Relaxed point defects in CaIn2P2 (P63/mmc)

Each is one defect in a periodic cell, named by the atoms that it adds and removes. Nearby atoms may have rearranged, and its site needn't be the most stable one. Unless it was free, the lattice is the bulk crystal's, which may come from another functional.

One interstitial H atom (Ca14HIn28P28, charge +1), loosely relaxed in r2SCAN:
71
Lattice="8.0959 7.0112 0 -2.024 10.5169 0 0 0 17.4827" pbc="T T T"
H 0 2.337 0.587
P 2.04 5.849 1.775
P 6.055 5.826 1.77
P -0.006 9.333 1.776
P 4.032 9.36 1.776
P 2.043 12.85 1.773
P 6.063 12.874 1.773
P -0.004 2.336 2.056
In 4.046 4.654 2.981
In 0.005 4.836 2.999
In 5.936 8.095 2.999
In 2.028 8.18 2.97
In 0.139 11.606 3
In 4.072 11.691 2.98
In 6.061 15.206 2.981
In 0.005 4.682 5.787
In 4.053 4.671 5.771
In 2.03 8.18 5.764
In 6.072 8.176 5.786
In 0.011 11.683 5.785
In 4.056 11.688 5.771
In 6.075 15.194 5.771
P -0.001 2.337 6.914
P 2.026 5.846 6.936
P 6.069 5.842 6.941
P 0.001 9.347 6.935
P 4.045 9.35 6.936
P 2.027 12.853 6.94
P 6.07 12.858 6.94
Ca 2.029 3.509 8.743
Ca 0.004 7.014 8.747
Ca 4.046 7.012 8.747
Ca -2.022 10.511 8.743
Ca 2.026 10.514 8.747
Ca 6.068 10.518 8.743
Ca 4.048 14.022 8.75
P 0.001 4.67 10.524
P 4.048 4.676 10.543
P 2.025 8.178 10.544
P 6.076 8.181 10.525
P -0.001 11.687 10.524
P 4.049 11.684 10.542
P 6.076 15.191 10.542
In -0.003 2.336 11.702
In 2.01 5.837 11.708
In 6.07 5.85 11.704
In 4.05 9.344 11.708
In -0.005 9.357 11.708
In 6.074 12.848 11.704
In 2.013 12.851 11.704
In -0.004 2.335 14.495
In 2.003 5.837 14.497
In 6.08 5.859 14.492
In 4.05 9.337 14.497
In -0.001 9.36 14.497
In 6.075 12.832 14.492
In 1.999 12.854 14.492
P -0.001 4.651 15.714
P 4.057 4.684 15.659
P 2.023 8.177 15.671
P 6.091 8.19 15.711
P -0.016 11.695 15.712
P 4.035 11.685 15.661
P 6.078 15.176 15.66
Ca 2.112 3.555 17.447
Ca 0.01 7.005 17.449
Ca 4.046 7.023 17.448
Ca 4.047 14.021 17.439
Ca 6.068 17.427 17.445
Ca 2.013 10.511 17.45
Ca 5.987 10.567 17.453

One interstitial H atom (Ca14HIn28P28, atomic moments summing to 0.5 μB), loosely relaxed in r2SCAN:
71
Lattice="8.0959 7.0112 0 -2.024 10.5169 0 0 0 17.4827" pbc="T T T"
H 0.015 2.313 0.052
P 2.027 5.841 1.789
P 6.068 5.839 1.789
P -0.003 9.348 1.789
P 4.049 9.35 1.79
P 2.027 12.851 1.788
P 6.072 12.855 1.793
P -0.006 2.343 2.009
In 4.05 4.667 2.972
In 0.008 4.759 3.019
In 6.006 8.134 3.014
In 2.03 8.179 2.968
In 0.072 11.647 3.008
In 4.06 11.684 2.973
In 6.074 15.195 2.973
In 0.002 4.691 5.799
In 4.049 4.679 5.769
In 2.026 8.186 5.767
In 6.066 8.18 5.796
In 0.009 11.685 5.79
In 4.051 11.692 5.77
In 6.072 15.198 5.77
P -0.003 2.342 6.937
P 6.067 5.842 6.956
P 2.028 5.853 6.956
P -0.005 9.348 6.953
P 4.038 9.358 6.954
P 2.024 12.861 6.952
P 6.062 12.864 6.957
Ca 2.021 3.51 8.749
Ca 2.02 10.521 8.748
Ca 6.068 10.521 8.748
Ca -0.002 7.017 8.75
Ca 4.046 7.016 8.751
Ca 8.093 7.016 8.75
Ca 4.044 14.027 8.753
P -0.002 4.676 10.538
P 4.045 4.676 10.536
P 2.023 8.182 10.535
P 6.072 8.184 10.54
P -0.002 11.689 10.54
P 4.047 11.689 10.533
P 6.069 15.196 10.536
In -0.006 2.34 11.733
In 2.016 5.847 11.713
In 6.063 5.845 11.715
In -0.008 9.349 11.711
In 4.039 9.353 11.713
In 2.02 12.856 11.716
In 6.063 12.858 11.713
In -0.001 2.332 14.531
In 2.028 5.843 14.501
In 6.052 5.825 14.504
In 0.001 9.334 14.498
In 4.036 9.345 14.5
In 2.047 12.839 14.505
In 6.069 12.865 14.503
P 0.004 4.694 15.661
P 4.039 4.655 15.693
P 2.024 8.174 15.684
P 6.055 8.163 15.66
P 0.027 11.668 15.66
P 4.074 11.672 15.694
P 6.071 15.201 15.688
Ca 0.001 0.042 17.466
Ca 1.973 3.466 17.47
Ca 0.001 7.007 17.471
Ca 4.049 7.005 17.468
Ca 2.031 10.513 17.47
Ca 6.135 10.475 17.48
Ca 4.051 14.016 17.473
